Relaxed crystal structures

La3CdMn4O12 (R-3c), relaxed in r2SCAN+U:
{"group": "R-3c", "cell": {"a": 11.016, "c": 13.32}, "sites": [["Cd", "6a", 0, 0, 0.25], ["La", "18e", 0.501, 0, 0.25], ["Mn", "6b", 0, 0, 0], ["Mn", "18d", 0.5, 0, 0], ["O", "18e", 0.7903, 0, 0.25], ["O", "18e", 0.2833, 0, 0.25], ["O", "36f", 0.2759, 0.4926, 0.2455]]}
